Relaxed structures from a DFT study of interstitial H at the coherent twin boundary on (111) in Ru (Fm-3m)

They can include metastable forms and reference structures, such as a clean host or a free molecule. Learned potentials proposed many of the starting structures, and made any amorphous part.

A guest at one site (HRu192), relaxed in r2SCAN:
193
Lattice="8.0305 -4.6364 0 0 9.2729 0 0 0 34.8831" pbc="T T T"
Ru 4.017 -2.315 0.041
Ru 6.685 -2.314 0.036
Ru 2.712 -0.021 0.012
Ru 5.351 -0.004 0.041
Ru 4.023 2.322 0.036
Ru 6.69 2.322 0.041
Ru 1.339 2.359 0.012
Ru 0.004 4.636 0.041
Ru 2.673 4.636 0.041
Ru 5.356 4.633 0.041
Ru 7.995 4.616 0.012
Ru 1.339 6.946 0.036
H 1.339 0.773 1.126
Ru 5.355 -3.089 2.232
Ru 4.022 -0.777 2.237
Ru 6.691 -0.775 2.232
Ru 5.352 1.548 2.232
Ru 1.339 3.872 2.237
Ru 4.017 3.861 2.232
Ru 6.685 3.859 2.237
Ru 0.003 6.182 2.232
Ru 2.674 6.182 2.232
Ru 7.998 -3.072 2.261
Ru 2.71 1.564 2.261
Ru 1.339 8.462 2.261
Ru 2.682 -1.545 4.401
Ru 5.349 -1.543 4.404
Ru 1.339 0.773 4.411
Ru 4.017 0.768 4.401
Ru 6.692 0.773 4.403
Ru 0.003 3.094 4.401
Ru 2.674 3.094 4.401
Ru 5.358 3.093 4.404
Ru 8.026 3.091 4.401
Ru 1.339 5.404 4.404
Ru 4.015 5.409 4.403
Ru 6.691 5.405 4.401
Ru 4.018 -2.321 6.63
Ru 6.692 -2.318 6.629
Ru 0.001 0 6.627
Ru 2.677 0 6.627
Ru 5.357 -0.001 6.63
Ru 1.339 2.318 6.627
Ru 4.015 2.318 6.629
Ru 6.689 2.316 6.63
Ru 0 4.64 6.63
Ru 2.678 4.64 6.63
Ru 5.35 4.635 6.63
Ru 1.339 6.955 6.629
Ru 5.354 -3.091 8.766
Ru 1.339 -0.773 8.765
Ru 4.015 -0.773 8.766
Ru 6.692 -0.773 8.766
Ru 0 1.545 8.765
Ru 2.677 1.545 8.765
Ru 5.354 1.545 8.766
Ru 1.339 3.863 8.766
Ru 4.015 3.863 8.766
Ru 6.692 3.864 8.766
Ru 0 6.182 8.766
Ru 2.677 6.182 8.766
Ru 4.015 -2.318 10.902
Ru 6.692 -2.318 10.903
Ru 0 0 10.902
Ru 2.677 0 10.902
Ru 5.354 0 10.902
Ru 1.339 2.318 10.902
Ru 4.016 2.318 10.903
Ru 6.692 2.318 10.902
Ru 0 4.636 10.902
Ru 2.677 4.636 10.902
Ru 5.354 4.636 10.902
Ru 1.339 6.954 10.903
Ru 6.692 -3.864 13.128
Ru 2.677 -1.546 13.128
Ru 5.354 -1.546 13.128
Ru 1.339 0.773 13.128
Ru 4.015 0.773 13.128
Ru 6.692 0.773 13.128
Ru 0 3.091 13.128
Ru 2.677 3.091 13.128
Ru 5.354 3.091 13.128
Ru 1.339 5.409 13.128
Ru 4.015 5.409 13.128
Ru 0 7.727 13.128
Ru 5.354 -3.091 15.293
Ru 1.339 -0.773 15.293
Ru 4.015 -0.773 15.293
Ru 6.692 -0.773 15.293
Ru 0 1.545 15.293
Ru 2.677 1.545 15.293
Ru 5.354 1.545 15.293
Ru 1.339 3.864 15.293
Ru 4.015 3.864 15.293
Ru 6.692 3.863 15.293
Ru 0 6.182 15.293
Ru 2.677 6.182 15.293
Ru 4.015 -2.318 17.483
Ru 6.692 -2.318 17.483
Ru 0 0 17.483
Ru 2.677 0 17.483
Ru 5.354 0 17.483
Ru 1.339 2.318 17.483
Ru 4.015 2.318 17.483
Ru 6.692 2.318 17.483
Ru 0 4.636 17.483
Ru 2.677 4.636 17.483
Ru 5.354 4.636 17.483
Ru 1.339 6.954 17.483
Ru 6.692 -3.864 19.673
Ru 2.677 -1.546 19.673
Ru 5.354 -1.546 19.673
Ru 1.339 0.773 19.673
Ru 4.015 0.773 19.673
Ru 6.692 0.773 19.673
Ru 0 3.091 19.673
Ru 2.677 3.091 19.673
Ru 5.354 3.091 19.673
Ru 1.339 5.409 19.673
Ru 4.015 5.409 19.673
Ru 0 7.727 19.673
Ru 5.354 -3.091 21.838
Ru 1.339 -0.773 21.838
Ru 4.015 -0.773 21.838
Ru 6.692 -0.773 21.838
Ru 0 1.545 21.838
Ru 2.677 1.545 21.838
Ru 5.354 1.545 21.838
Ru 1.339 3.863 21.838
Ru 4.016 3.863 21.838
Ru 6.692 3.864 21.838
Ru 0 6.182 21.838
Ru 2.677 6.182 21.838
Ru 4.015 -2.319 24.063
Ru 6.692 -2.318 24.063
Ru 0 0 24.063
Ru 2.677 0 24.063
Ru 5.354 0 24.063
Ru 1.339 2.318 24.063
Ru 4.015 2.318 24.063
Ru 6.692 2.318 24.063
Ru 0 4.636 24.063
Ru 2.677 4.636 24.063
Ru 5.354 4.636 24.063
Ru 1.339 6.954 24.063
Ru 6.693 -3.864 26.2
Ru 2.677 -1.545 26.2
Ru 5.354 -1.546 26.2
Ru 1.339 0.773 26.201
Ru 4.015 0.773 26.2
Ru 6.692 0.773 26.2
Ru 0 3.091 26.2
Ru 2.677 3.091 26.2
Ru 5.354 3.091 26.2
Ru 1.339 5.409 26.2
Ru 4.015 5.409 26.2
Ru 0 7.727 26.2
Ru 4.016 -2.318 28.337
Ru 6.692 -2.318 28.336
Ru 0 0 28.338
Ru 2.677 0 28.338
Ru 5.353 -0.001 28.337
Ru 1.339 2.318 28.338
Ru 4.015 2.318 28.336
Ru 6.692 2.319 28.337
Ru 0.001 4.636 28.337
Ru 2.676 4.636 28.337
Ru 5.354 4.636 28.337
Ru 1.339 6.954 28.336
Ru 5.351 -3.089 30.561
Ru 8.029 -3.09 30.563
Ru 4.015 -0.773 30.562
Ru 6.689 -0.772 30.561
Ru 2.678 1.546 30.563
Ru 5.356 1.547 30.561
Ru 1.339 3.863 30.562
Ru 4.018 3.865 30.561
Ru 6.692 3.864 30.562
Ru 0 6.178 30.561
Ru 2.677 6.178 30.561
Ru 1.339 8.499 30.563
Ru 6.691 -3.86 32.73
Ru 5.359 -1.549 32.727
Ru 8.027 -1.547 32.73
Ru 1.339 0.773 32.72
Ru 4.016 0.777 32.73
Ru 6.692 0.773 32.728
Ru 2.681 3.089 32.73
Ru 5.349 3.088 32.727
Ru 1.339 5.415 32.727
Ru 4.015 5.409 32.728
Ru 0.003 7.724 32.73
Ru 2.674 7.724 32.73

A guest at one site (HRu192), relaxed in r2SCAN:
193
Lattice="8.0305 -4.6364 0 0 9.2729 0 0 0 34.8831" pbc="T T T"
Ru 6.691 -2.311 0.041
Ru 2.677 -0.112 -0.002
Ru 0.001 0 0.046
Ru 5.353 0 0.046
Ru 8.024 -0.002 0.041
Ru 6.694 2.325 0.041
Ru 1.242 2.374 -0.002
Ru 4.112 2.374 -0.002
Ru 2.677 4.635 0.046
Ru 5.361 4.634 0.041
Ru 1.344 6.95 0.041
Ru 4.01 6.95 0.041
H 2.677 1.545 0.599
Ru 5.354 -3.091 2.234
Ru 8.028 -3.099 2.233
Ru 4.024 -0.771 2.233
Ru 6.686 -0.769 2.237
Ru 5.356 1.537 2.233
Ru 1.344 3.87 2.233
Ru 4.01 3.87 2.233
Ru 6.699 3.867 2.237
Ru 0 6.182 2.234
Ru 2.677 6.174 2.237
Ru 1.331 8.502 2.233
Ru 2.677 1.545 2.359
Ru 5.356 -1.545 4.403
Ru 8.027 -1.543 4.407
Ru 1.328 0.767 4.41
Ru 4.026 0.767 4.41
Ru 6.692 0.77 4.403
Ru 2.677 3.103 4.41
Ru 5.358 3.093 4.407
Ru 8.029 3.092 4.403
Ru 1.34 5.41 4.403
Ru 4.014 5.41 4.403
Ru 6.692 5.407 4.403
Ru 2.677 7.723 4.407
Ru 4.015 -2.316 6.629
Ru 6.694 -2.319 6.629
Ru 2.677 -0.002 6.632
Ru 5.358 -0.003 6.64
Ru 1.337 2.319 6.632
Ru 4.017 2.319 6.632
Ru 6.69 2.318 6.629
Ru 0.002 4.635 6.629
Ru 2.677 4.641 6.64
Ru 5.352 4.635 6.629
Ru 8.026 4.634 6.64
Ru 1.339 6.957 6.629
Ru 5.354 -3.091 8.768
Ru 1.339 -0.773 8.769
Ru 4.015 -0.773 8.769
Ru 6.693 -0.773 8.768
Ru 0 1.546 8.769
Ru 2.677 1.545 8.767
Ru 5.354 1.546 8.769
Ru 1.338 3.864 8.769
Ru 4.016 3.864 8.769
Ru 6.691 3.863 8.768
Ru 0 6.182 8.768
Ru 2.677 6.183 8.768
Ru 4.017 -2.319 10.904
Ru 6.691 -2.319 10.904
Ru 0 0 10.906
Ru 2.677 0.001 10.905
Ru 5.354 0 10.906
Ru 1.34 2.317 10.905
Ru 4.014 2.317 10.905
Ru 6.694 2.317 10.904
Ru 0 4.638 10.904
Ru 2.677 4.636 10.906
Ru 5.354 4.638 10.904
Ru 1.337 6.954 10.904
Ru 6.693 -3.864 13.13
Ru 2.677 -1.546 13.13
Ru 5.354 -1.545 13.13
Ru 1.338 0.772 13.129
Ru 4.016 0.772 13.129
Ru 6.692 0.772 13.13
Ru 0 3.091 13.13
Ru 2.677 3.091 13.129
Ru 5.354 3.091 13.13
Ru 1.339 5.409 13.13
Ru 4.015 5.409 13.13
Ru 0 7.728 13.13
Ru 5.354 -3.091 15.294
Ru 1.339 -0.773 15.294
Ru 4.015 -0.773 15.294
Ru 6.692 -0.773 15.294
Ru 0 1.545 15.294
Ru 2.677 1.545 15.295
Ru 5.354 1.545 15.294
Ru 1.339 3.864 15.294
Ru 4.015 3.864 15.294
Ru 6.692 3.864 15.294
Ru 0 6.182 15.294
Ru 2.677 6.182 15.294
Ru 4.015 -2.318 17.483
Ru 6.692 -2.318 17.483
Ru 0 0 17.484
Ru 2.677 0 17.483
Ru 5.354 0 17.484
Ru 1.339 2.318 17.483
Ru 4.015 2.318 17.483
Ru 6.692 2.318 17.483
Ru 0 4.636 17.483
Ru 2.677 4.636 17.484
Ru 5.354 4.636 17.483
Ru 1.339 6.955 17.483
Ru 6.692 -3.864 19.673
Ru 2.677 -1.546 19.673
Ru 5.354 -1.546 19.673
Ru 1.339 0.773 19.673
Ru 4.015 0.773 19.673
Ru 6.692 0.773 19.673
Ru 0 3.091 19.673
Ru 2.677 3.091 19.673
Ru 5.354 3.091 19.673
Ru 1.338 5.409 19.673
Ru 4.016 5.409 19.673
Ru 0 7.727 19.673
Ru 5.354 -3.091 21.838
Ru 1.339 -0.773 21.837
Ru 4.015 -0.773 21.837
Ru 6.692 -0.773 21.837
Ru 0 1.545 21.837
Ru 2.677 1.545 21.838
Ru 5.354 1.545 21.837
Ru 1.339 3.864 21.837
Ru 4.015 3.864 21.837
Ru 6.692 3.864 21.837
Ru 0 6.182 21.838
Ru 2.677 6.182 21.837
Ru 4.016 -2.318 24.062
Ru 6.692 -2.318 24.062
Ru 0 0 24.062
Ru 2.677 0 24.061
Ru 5.354 0 24.062
Ru 1.339 2.318 24.061
Ru 4.015 2.318 24.061
Ru 6.692 2.318 24.062
Ru 0 4.637 24.062
Ru 2.677 4.636 24.062
Ru 5.354 4.637 24.062
Ru 1.338 6.954 24.062
Ru 6.692 -3.864 26.198
Ru 2.677 -1.545 26.2
Ru 5.354 -1.546 26.198
Ru 1.339 0.773 26.199
Ru 4.015 0.773 26.199
Ru 6.692 0.773 26.198
Ru 0 3.091 26.2
Ru 2.677 3.09 26.199
Ru 5.354 3.091 26.2
Ru 1.339 5.409 26.198
Ru 4.015 5.409 26.198
Ru 0 7.727 26.198
Ru 4.015 -2.318 28.334
Ru 6.693 -2.318 28.334
Ru 0 0 28.334
Ru 2.677 -0.001 28.335
Ru 5.354 0 28.334
Ru 1.338 2.318 28.335
Ru 4.016 2.318 28.335
Ru 6.692 2.318 28.334
Ru 0 4.636 28.334
Ru 2.677 4.637 28.334
Ru 5.354 4.636 28.334
Ru 1.339 6.955 28.334
Ru 5.354 -3.091 30.566
Ru 8.03 -3.09 30.56
Ru 4.015 -0.774 30.56
Ru 6.685 -0.768 30.555
Ru 2.677 1.545 30.564
Ru 5.355 1.547 30.56
Ru 1.337 3.864 30.56
Ru 4.017 3.864 30.56
Ru 6.7 3.868 30.555
Ru 0 6.182 30.566
Ru 2.677 6.173 30.555
Ru 1.339 8.498 30.56
Ru 5.355 -1.551 32.725
Ru 8.028 -1.544 32.72
Ru 1.341 0.774 32.724
Ru 4.013 0.774 32.724
Ru 6.697 0.774 32.725
Ru 2.677 3.088 32.724
Ru 5.357 3.093 32.72
Ru 1.335 5.412 32.725
Ru 4.019 5.412 32.725
Ru 6.687 5.411 32.725
Ru -0.001 7.722 32.725
Ru 2.677 7.724 32.72
